Relaxed crystal structures

Nb5Ru4B (I4/mmm), relaxed in r2SCAN:
{"group": "I4/mmm", "cell": {"a": 3.196, "c": 29.982}, "sites": [["Nb", "2a", 0, 0, 0], ["Nb", "4e", 0, 0, 0.1131], ["Nb", "4e", 0, 0, 0.2207], ["Ru", "4e", 0, 0, 0.3303], ["Ru", "4e", 0, 0, 0.4293], ["B", "2b", 0, 0, 0.5]]}

Nb5Ru4B (Cmcm), relaxed in r2SCAN:
{"group": "Cmcm", "cell": {"a": 3.359, "b": 58.007, "c": 3.063}, "sites": [["B", "4c", 0, 0.9916, 0.25], ["Nb", "4c", 0, 0.5216, 0.25], ["Ru", "4c", 0, 0.9491, 0.25], ["Nb", "4c", 0, 0.5758, 0.25], ["Ru", "4c", 0, 0.8976, 0.25], ["Nb", "4c", 0, 0.629, 0.25], ["Ru", "4c", 0, 0.8447, 0.25], ["Nb", "4c", 0, 0.6817, 0.25], ["Ru", "4c", 0, 0.7914, 0.25], ["Nb", "4c", 0, 0.7351, 0.25]]}

Nb5Ru4B (C2/m), relaxed in r2SCAN:
{"group": "C2/m", "cell": {"a": 15.076, "b": 4.461, "c": 10.175, "beta": 116.83}, "sites": [["Nb", "2a", 0, 0, 0], ["Nb", "2d", 0, 0.5, 0.5], ["Nb", "4i", 0.0046, 0.5, 0.1642], ["Nb", "4i", 0.1508, 0, 0.6031], ["Nb", "4i", 0.1655, 0, 0.9469], ["Nb", "4i", 0.174, 0, 0.2749], ["Ru", "4i", 0.0013, 0, 0.312], ["Ru", "4i", 0.1633, 0.5, 0.8106], ["Ru", "4i", 0.1683, 0.5, 0.4121], ["Ru", "4i", 0.1719, 0.5, 0.111], ["B", "4i", 0.1621, 0.5, 0.6085]]}

Nb5Ru4B (P21/m), relaxed in r2SCAN:
{"group": "P2_1/m", "cell": {"a": 6.794, "b": 3.067, "c": 28.668, "beta": 93.34}, "sites": [["B", "2e", 0.0022, 0.75, 0.0169], ["B", "2e", 0.5061, 0.75, 0.0169], ["Nb", "2e", 0.2608, 0.25, 0.0441], ["Nb", "2e", 0.7609, 0.25, 0.0446], ["Ru", "2e", 0.0522, 0.75, 0.1012], ["Ru", "2e", 0.4977, 0.75, 0.1012], ["Nb", "2e", 0.2903, 0.25, 0.1637], ["Nb", "2e", 0.7852, 0.25, 0.1438], ["Ru", "2e", 0.0207, 0.75, 0.204], ["Ru", "2e", 0.5798, 0.75, 0.2039], ["Nb", "2e", 0.3133, 0.25, 0.2588], ["Nb", "2e", 0.8134, 0.25, 0.2569], ["Ru", "2e", 0.0446, 0.75, 0.3124], ["Ru", "2e", 0.6069, 0.75, 0.3118], ["Nb", "2e", 0.3361, 0.25, 0.3528], ["Nb", "2e", 0.8395, 0.25, 0.3695], ["Ru", "2e", 0.1266, 0.75, 0.4178], ["Ru", "2e", 0.5814, 0.75, 0.4169], ["Nb", "2e", 0.3683, 0.25, 0.4693], ["Nb", "2e", 0.8667, 0.25, 0.4699]]}

Nb5Ru4B (P21/m), relaxed in r2SCAN:
{"group": "P2_1/m", "cell": {"a": 6.788, "b": 3.085, "c": 56.921, "beta": 90.02}, "sites": [["Nb", "2e", 0.1255, 0.75, 0.0162], ["Nb", "2e", 0.6246, 0.75, 0.0162], ["B", "2e", 0.8756, 0.25, 0.0295], ["B", "2e", 0.3742, 0.25, 0.0295], ["B", "2e", 0.8739, 0.75, 0.0469], ["B", "2e", 0.3764, 0.75, 0.0469], ["Nb", "2e", 0.1253, 0.25, 0.0605], ["Nb", "2e", 0.6248, 0.25, 0.0608], ["Ru", "2e", 0.9009, 0.75, 0.0891], ["Ru", "2e", 0.3487, 0.75, 0.0892], ["Nb", "2e", 0.1247, 0.25, 0.1204], ["Nb", "2e", 0.6247, 0.25, 0.111], ["Ru", "2e", 0.8444, 0.75, 0.1409], ["Ru", "2e", 0.405, 0.75, 0.141], ["Nb", "2e", 0.1249, 0.25, 0.1677], ["Nb", "2e", 0.6249, 0.25, 0.1682], ["Ru", "2e", 0.8472, 0.75, 0.1947], ["Ru", "2e", 0.4027, 0.75, 0.1947], ["Nb", "2e", 0.125, 0.25, 0.2154], ["Nb", "2e", 0.625, 0.25, 0.2254], ["Ru", "2e", 0.8995, 0.75, 0.2465], ["Ru", "2e", 0.3507, 0.75, 0.2465], ["Nb", "2e", 0.1252, 0.25, 0.2724], ["Nb", "2e", 0.6252, 0.25, 0.2739], ["Ru", "2e", 0.9071, 0.75, 0.3], ["Ru", "2e", 0.3432, 0.75, 0.3], ["Nb", "2e", 0.1251, 0.25, 0.3301], ["Nb", "2e", 0.6252, 0.25, 0.3207], ["Ru", "2e", 0.8555, 0.75, 0.3519], ["Ru", "2e", 0.395, 0.75, 0.3519], ["Nb", "2e", 0.1256, 0.25, 0.38], ["Nb", "2e", 0.6252, 0.25, 0.377], ["Ru", "2e", 0.8433, 0.75, 0.4053], ["Ru", "2e", 0.4086, 0.75, 0.4055], ["Nb", "2e", 0.1257, 0.25, 0.4265], ["Nb", "2e", 0.6262, 0.25, 0.434], ["Ru", "2e", 0.8939, 0.75, 0.4583], ["Ru", "2e", 0.3557, 0.75, 0.4587], ["Nb", "2e", 0.1235, 0.25, 0.4845], ["Nb", "2e", 0.6261, 0.25, 0.4851]]}

Nb5Ru4B (Pm), relaxed in r2SCAN:
{"group": "Pm", "cell": {"a": 6.799, "b": 3.079, "c": 28.541, "beta": 93.45}, "sites": [["Nb", "1b", 0.2388, 0.5, 0.9553], ["Nb", "1b", 0.7366, 0.5, 0.9553], ["B", "1a", 0.9946, 0, 0.9821], ["B", "1a", 0.4944, 0, 0.9823], ["B", "1b", 0.0014, 0.5, 0.0167], ["B", "1b", 0.5047, 0.5, 0.0168], ["Nb", "1a", 0.2602, 0, 0.0441], ["Nb", "1a", 0.7601, 0, 0.0454], ["Ru", "1b", 0.0523, 0.5, 0.101], ["Ru", "1b", 0.4965, 0.5, 0.1012], ["Nb", "1a", 0.2896, 0, 0.1638], ["Nb", "1a", 0.7851, 0, 0.1449], ["Ru", "1b", 0.0202, 0.5, 0.2047], ["Ru", "1b", 0.5804, 0.5, 0.2047], ["Nb", "1a", 0.3138, 0, 0.2584], ["Nb", "1a", 0.8139, 0, 0.2591], ["Ru", "1b", 0.0492, 0.5, 0.3121], ["Ru", "1b", 0.6056, 0.5, 0.3122], ["Nb", "1a", 0.3379, 0, 0.3536], ["Nb", "1a", 0.843, 0, 0.3735], ["Ru", "1b", 0.128, 0.5, 0.4156], ["Ru", "1b", 0.579, 0.5, 0.4157], ["Nb", "1a", 0.3665, 0, 0.4674], ["Nb", "1a", 0.8673, 0, 0.4707], ["Ru", "1b", 0.1627, 0.5, 0.5227], ["Ru", "1b", 0.5979, 0.5, 0.5228], ["Nb", "1a", 0.3954, 0, 0.5826], ["Nb", "1a", 0.8908, 0, 0.564], ["Ru", "1b", 0.1382, 0.5, 0.6265], ["Ru", "1b", 0.675, 0.5, 0.6265], ["Nb", "1a", 0.4209, 0, 0.6831], ["Nb", "1a", 0.9192, 0, 0.6761], ["Ru", "1b", 0.1507, 0.5, 0.7332], ["Ru", "1b", 0.7159, 0.5, 0.7332], ["Nb", "1a", 0.4441, 0, 0.7763], ["Nb", "1a", 0.9472, 0, 0.7897], ["Ru", "1b", 0.2242, 0.5, 0.8398], ["Ru", "1b", 0.6945, 0.5, 0.8398], ["Nb", "1a", 0.4717, 0, 0.8907], ["Nb", "1a", 0.9722, 0, 0.8919]]}

Nb5Ru4B (P2/m), relaxed in r2SCAN:
{"group": "P2/m", "cell": {"a": 6.753, "b": 3.077, "c": 57.311, "beta": 90.37}, "sites": [["Nb", "1a", 0, 0, 0], ["Nb", "1d", 0.5, 0, 0], ["Ru", "2n", 0.28, 0.5, 0.0267], ["Ru", "2n", 0.723, 0.5, 0.0267], ["Nb", "2m", 0.0026, 0, 0.0474], ["Nb", "2m", 0.5031, 0, 0.0572], ["Ru", "2n", 0.2307, 0.5, 0.0783], ["Ru", "2n", 0.778, 0.5, 0.0783], ["Nb", "2m", 0.0058, 0, 0.1041], ["Nb", "2m", 0.5058, 0, 0.1056], ["Ru", "2n", 0.2256, 0.5, 0.1317], ["Ru", "2n", 0.789, 0.5, 0.1317], ["Nb", "2m", 0.0089, 0, 0.1614], ["Nb", "2m", 0.5084, 0, 0.1522], ["Ru", "2n", 0.2849, 0.5, 0.1834], ["Ru", "2n", 0.7355, 0.5, 0.1834], ["Nb", "2m", 0.0119, 0, 0.2117], ["Nb", "2m", 0.5121, 0, 0.2118], ["B", "2n", 0.2613, 0.5, 0.2256], ["B", "2n", 0.7643, 0.5, 0.2256], ["B", "2m", 0.266, 0, 0.2424], ["B", "2m", 0.7613, 0, 0.2424], ["Nb", "2n", 0.0139, 0.5, 0.2558], ["Nb", "2n", 0.515, 0.5, 0.2565], ["Ru", "2m", 0.2393, 0, 0.2846], ["Ru", "2m", 0.7943, 0, 0.285], ["Nb", "2n", 0.0191, 0.5, 0.3145], ["Nb", "2n", 0.517, 0.5, 0.3064], ["Ru", "2m", 0.2903, 0, 0.3364], ["Ru", "2m", 0.7369, 0, 0.3374], ["Nb", "2n", 0.0061, 0.5, 0.3637], ["Nb", "2n", 0.5121, 0.5, 0.3641], ["Nb", "2m", 0.2535, 0, 0.3921], ["Ru", "2m", 0.7533, 0, 0.392], ["Nb", "2n", -0.0016, 0.5, 0.4203], ["Nb", "2n", 0.5053, 0.5, 0.4195], ["Ru", "2m", 0.24, 0, 0.4474], ["Ru", "2m", 0.7566, 0, 0.4459], ["Nb", "2n", -0.0013, 0.5, 0.4767], ["Nb", "2n", 0.494, 0.5, 0.4716], ["Ru", "2m", 0.2838, 0, 0.5007]]}

NbRu (R-3m), no spin, relaxed in r2SCAN:
{"group": "R-3m", "cell": {"a": 4.432, "c": 22.361}, "sites": [["Nb", "3a", 0, 0, 0], ["Nb", "3b", 0, 0, 0.5], ["Nb", "6c", 0, 0, 0.2563], ["Ru", "6c", 0, 0, 0.1291], ["Ru", "6c", 0, 0, 0.3857]]}

Nb5Ru4B (P-1), relaxed in r2SCAN:
{"group": "P-1", "cell": {"a": 6.787, "b": 6.946, "c": 29.034, "alpha": 91.8, "beta": 93.34, "gamma": 60.78}, "sites": [["B", "2i", 0.318, 0.3756, 0.0167], ["B", "2i", 0.8147, 0.3756, 0.0167], ["B", "2i", 0.0637, 0.8748, 0.0162], ["B", "2i", 0.5695, 0.8749, 0.0161], ["Nb", "2i", 0.1975, 0.1281, 0.0463], ["Nb", "2i", 0.6989, 0.1231, 0.0422], ["Nb", "2i", 0.9522, 0.6175, 0.0439], ["Nb", "2i", 0.4441, 0.6333, 0.0433], ["Ru", "2i", 0.3637, 0.3773, 0.1004], ["Ru", "2i", 0.8091, 0.3774, 0.1004], ["Ru", "2i", 0.0719, 0.8751, 0.0999], ["Ru", "2i", 0.6026, 0.8751, 0.0999], ["Nb", "2i", 0.2184, 0.1398, 0.1539], ["Nb", "2i", 0.7292, 0.1171, 0.1516], ["Nb", "2i", 0.9967, 0.5822, 0.1517], ["Nb", "2i", 0.456, 0.6639, 0.1522], ["Ru", "2i", 0.3925, 0.3813, 0.2045], ["Ru", "2i", 0.8281, 0.3815, 0.2045], ["Ru", "2i", 0.0934, 0.8735, 0.2048], ["Ru", "2i", 0.6351, 0.8736, 0.2048], ["Nb", "2i", 0.2493, 0.1306, 0.2593], ["Nb", "2i", 0.7538, 0.1205, 0.2574], ["Nb", "2i", 0.0263, 0.5758, 0.257], ["Nb", "2i", 0.4788, 0.6718, 0.2595], ["Ru", "2i", 0.4194, 0.3788, 0.3107], ["Ru", "2i", 0.8568, 0.3787, 0.3108], ["Ru", "2i", 0.1127, 0.8701, 0.3113], ["Ru", "2i", 0.673, 0.8695, 0.3115], ["Nb", "2i", 0.2784, 0.1232, 0.3607], ["Nb", "2i", 0.7784, 0.125, 0.3639], ["Nb", "2i", 0.0536, 0.5747, 0.3622], ["Nb", "2i", 0.5037, 0.6736, 0.3637], ["Ru", "2i", 0.44, 0.3756, 0.4181], ["Ru", "2i", 0.8931, 0.3762, 0.418], ["Ru", "2i", 0.1421, 0.8716, 0.4177], ["Ru", "2i", 0.6929, 0.8714, 0.4183], ["Nb", "2i", 0.3041, 0.1231, 0.4659], ["Nb", "2i", 0.8052, 0.1243, 0.4721], ["Nb", "2i", 0.0599, 0.6164, 0.4698], ["Nb", "2i", 0.5517, 0.6341, 0.4699]]}

Nb5Ru4B (I4/mmm), no spin, relaxed in r2SCAN:
{"group": "I4/mmm", "cell": {"a": 3.194, "c": 30.017}, "sites": [["Nb", "2a", 0, 0, 0], ["Nb", "4e", 0, 0, 0.1132], ["Nb", "4e", 0, 0, 0.2207], ["Ru", "4e", 0, 0, 0.3303], ["Ru", "4e", 0, 0, 0.4293], ["B", "2b", 0, 0, 0.5]]}
